Relaxed structures from a DFT study of ZnMe2 adsorbed on bare CoSi2(111), ending in a Si-Co-Si trilayer

They can include metastable forms and reference structures, such as a clean host or a free molecule. Learned potentials proposed many of the starting structures, and made any amorphous part.

A slab (C2Co27H6Si54Zn), relaxed in vdW-DF2 with the first 27 atoms held:
90
Lattice="11.6053 0 0 -5.8027 10.0505 0 0 0 29.8932" pbc="T T F"
Si 0 0 5.154
Si 3.869 0 5.154
Si 7.737 0 5.154
Si -1.934 3.35 5.154
Si 1.934 3.35 5.154
Si 5.802 3.35 5.154
Si -3.869 6.7 5.154
Si 0 6.7 5.154
Si 3.869 6.7 5.154
Co 0 2.234 5.944
Co 3.869 2.234 5.944
Co 7.737 2.234 5.944
Co -1.934 5.584 5.944
Co 1.934 5.584 5.944
Co 5.802 5.584 5.944
Co -3.869 8.934 5.944
Co 0 8.934 5.944
Co 3.869 8.934 5.944
Si 1.934 1.116 6.733
Si 5.802 1.116 6.733
Si 9.671 1.116 6.733
Si 0 4.466 6.733
Si 3.869 4.466 6.733
Si 7.737 4.466 6.733
Si -1.934 7.817 6.733
Si 1.934 7.817 6.733
Si 5.802 7.817 6.733
Si 0.005 2.229 8.281
Si 3.873 2.229 8.282
Si 7.743 2.231 8.281
Si -1.93 5.581 8.281
Si 1.939 5.58 8.283
Si 5.81 5.581 8.282
Si -3.863 8.93 8.279
Si 0.004 8.93 8.282
Si 3.876 8.931 8.282
Co 1.939 1.111 9.124
Co 5.808 1.114 9.125
Co 9.677 1.114 9.127
Co 0.003 4.462 9.124
Co 3.875 4.464 9.124
Co 7.743 4.464 9.127
Co -1.931 7.814 9.124
Co 1.94 7.815 9.124
Co 5.81 7.815 9.125
Si -1.93 3.347 9.972
Si 1.939 3.346 9.961
Si 5.808 3.347 9.966
Si -3.863 6.697 9.971
Si 0.004 6.697 9.96
Si 3.875 6.698 9.963
Si -5.798 10.047 9.971
Si -1.929 10.047 9.968
Si 1.939 10.048 9.967
Si 1.945 1.107 11.499
Si 5.814 1.11 11.501
Si 9.684 1.11 11.503
Si 0.009 4.459 11.5
Si 3.881 4.461 11.502
Si 7.749 4.461 11.503
Si -1.925 7.811 11.499
Si 1.947 7.811 11.501
Si 5.816 7.811 11.5
Co -1.924 3.344 12.33
Co 1.944 3.341 12.314
Co 5.813 3.345 12.322
Co -3.858 6.695 12.328
Co 0.008 6.696 12.313
Co 3.881 6.696 12.317
Co -5.792 10.045 12.328
Co -1.925 10.044 12.325
Co 1.945 10.044 12.323
Si 3.875 2.228 13.05
Si 1.939 5.58 13.037
Si 0.004 8.932 13.049
Si 0.006 2.231 13.056
Si 7.74 2.229 13.056
Si -1.928 5.581 13.056
Si 5.808 5.581 13.053
Si -3.863 8.931 13.059
Si 3.874 8.931 13.054
H 4.252 4.174 15.856
H 1.843 8.281 15.856
H 2.751 3.314 16.248
H 0.361 7.391 16.25
C 3.4 4.143 16.541
Zn 2.401 5.848 16.483
C 1.402 7.553 16.541
H 3.774 3.953 17.549
H 1.42 7.972 17.55

A slab (C2Co27H6Si54Zn), relaxed in rev-vdW-DF2 with the first 27 atoms held:
90
Lattice="11.3464 0 0 -5.6732 9.8263 0 0 0 29.2262" pbc="T T F"
Si 0 0 5.039
Si 3.782 0 5.039
Si 7.564 0 5.039
Si -1.891 3.275 5.039
Si 1.891 3.275 5.039
Si 5.673 3.275 5.039
Si -3.782 6.551 5.039
Si 0 6.551 5.039
Si 3.782 6.551 5.039
Co 0 2.184 5.811
Co 3.782 2.184 5.811
Co 7.565 2.184 5.811
Co -1.891 5.459 5.811
Co 1.891 5.459 5.811
Co 5.673 5.459 5.811
Co -3.782 8.735 5.811
Co 0 8.735 5.811
Co 3.782 8.735 5.811
Si 1.891 1.091 6.583
Si 5.673 1.091 6.583
Si 9.455 1.091 6.583
Si 0 4.367 6.583
Si 3.782 4.367 6.583
Si 7.564 4.367 6.583
Si -1.891 7.642 6.583
Si 1.891 7.642 6.583
Si 5.673 7.642 6.583
Si 0 2.183 8.084
Si 3.774 2.195 8.107
Si 7.58 2.191 8.104
Si -1.89 5.441 8.104
Si 1.9 5.446 8.102
Si 5.675 5.458 8.098
Si -3.796 8.735 8.107
Si 0.006 8.73 8.11
Si 3.798 8.733 8.102
Co 1.873 1.102 8.904
Co 5.679 1.101 8.921
Co 9.478 1.096 8.901
Co 0.008 4.346 8.901
Co 3.791 4.369 8.928
Co 7.563 4.367 8.926
Co -1.897 7.633 8.921
Co 1.905 7.635 8.924
Co 5.676 7.634 8.928
Si 3.773 0.005 9.619
Si 7.581 0.003 9.646
Si 0.006 6.534 9.646
Si -1.887 3.273 9.716
Si 1.9 3.277 9.726
Si 5.678 3.282 9.74
Si 3.793 6.544 9.749
Si 7.56 6.543 9.74
Si 5.676 9.818 9.726
Si 1.869 1.104 11.211
Si 9.49 1.108 11.204
Si 0.003 4.328 11.204
Si 3.794 4.372 11.238
Si 7.579 4.358 11.236
Si 5.674 7.629 11.238
Si 5.694 1.09 11.258
Si -1.88 7.625 11.258
Si 1.91 7.631 11.257
Co 3.771 0.006 11.887
Co 7.602 0.005 11.921
Co 0.014 6.515 11.921
Co -1.876 3.267 12.037
Co 1.895 3.274 12.052
Co 5.68 3.276 12.068
Co 3.795 6.543 12.11
Co 7.567 6.544 12.068
Co -5.67 9.823 12.051
Si 0.005 2.18 12.744
Si 3.778 2.17 12.663
Si 7.582 2.173 12.693
Si -1.873 5.448 12.694
Si 1.872 5.442 12.693
Si 5.694 5.446 12.747
Si -3.772 8.744 12.662
Si 0.003 8.732 12.693
Si 3.786 8.758 12.692
Zn 3.78 6.553 14.502
C -0.032 8.752 14.595
H -0.935 8.236 14.954
H 0.858 8.24 14.99
H -0.038 9.792 14.953
C 3.729 6.586 16.447
H 3.678 5.561 16.841
H 2.849 7.142 16.8
H 4.633 7.071 16.841

A slab (C2Co27H6Si54Zn), relaxed in vdW-DF2 with the first 27 atoms held:
90
Lattice="11.6053 0 0 -5.8027 10.0505 0 0 0 29.8932" pbc="T T F"
Si 0 0 5.154
Si 3.869 0 5.154
Si 7.737 0 5.154
Si -1.934 3.35 5.154
Si 1.934 3.35 5.154
Si 5.802 3.35 5.154
Si -3.869 6.7 5.154
Si 0 6.7 5.154
Si 3.869 6.7 5.154
Co 0 2.234 5.944
Co 3.869 2.234 5.944
Co 7.737 2.234 5.944
Co -1.934 5.584 5.944
Co 1.934 5.584 5.944
Co 5.802 5.584 5.944
Co -3.869 8.934 5.944
Co 0 8.934 5.944
Co 3.869 8.934 5.944
Si 1.934 1.116 6.733
Si 5.802 1.116 6.733
Si 9.671 1.116 6.733
Si 0 4.466 6.733
Si 3.869 4.466 6.733
Si 7.737 4.466 6.733
Si -1.934 7.817 6.733
Si 1.934 7.817 6.733
Si 5.802 7.817 6.733
Si -0.001 2.234 8.254
Si 3.855 2.247 8.29
Si 7.762 2.239 8.286
Si -1.927 5.559 8.286
Si 1.939 5.565 8.282
Si 5.806 5.581 8.278
Si -3.888 8.938 8.29
Si 0.01 8.928 8.297
Si 3.887 8.938 8.282
Co 1.908 1.131 9.108
Co 5.808 1.13 9.128
Co 9.702 1.124 9.105
Co 0.009 4.436 9.105
Co 3.875 4.471 9.141
Co 7.74 4.465 9.134
Co -1.943 7.805 9.128
Co 1.954 7.805 9.135
Co 5.801 7.808 9.142
Si 3.854 0.008 9.812
Si 7.757 0.006 9.849
Si 0.005 6.68 9.85
Si -1.927 3.346 9.955
Si 1.943 3.35 9.967
Si 5.808 3.361 9.975
Si 3.883 6.691 10.004
Si 7.73 6.689 9.975
Si -5.799 10.042 9.967
Si 1.912 1.129 11.474
Si 5.832 1.122 11.541
Si 9.717 1.138 11.465
Si 0.004 4.416 11.465
Si 3.883 4.476 11.51
Si 7.761 4.452 11.5
Si -1.925 7.788 11.541
Si 1.969 7.796 11.539
Si 5.801 7.799 11.51
Co 3.86 0.004 12.122
Co 7.786 0.004 12.165
Co 0.02 6.655 12.165
Co -1.914 3.338 12.325
Co 1.941 3.345 12.339
Co -5.795 10.046 12.339
Co 5.813 3.355 12.35
Co 3.887 6.689 12.432
Co 7.737 6.688 12.35
Si 3.87 2.216 12.969
Si 7.752 2.222 13.01
Si -1.917 5.575 13.01
Si 1.91 5.563 13.007
Si -3.853 8.94 12.969
Si 0.006 8.93 12.956
Si 3.874 8.963 13.007
Si 0.008 2.228 13.068
Si 5.83 5.567 13.074
Zn 3.846 6.709 14.898
C -0.027 8.95 14.879
H -0.923 8.439 15.241
H -0.034 9.981 15.24
H 0.855 8.442 15.276
C 3.755 6.758 16.885
H 2.848 7.277 17.197
H 3.741 5.742 17.28
H 4.624 7.286 17.281
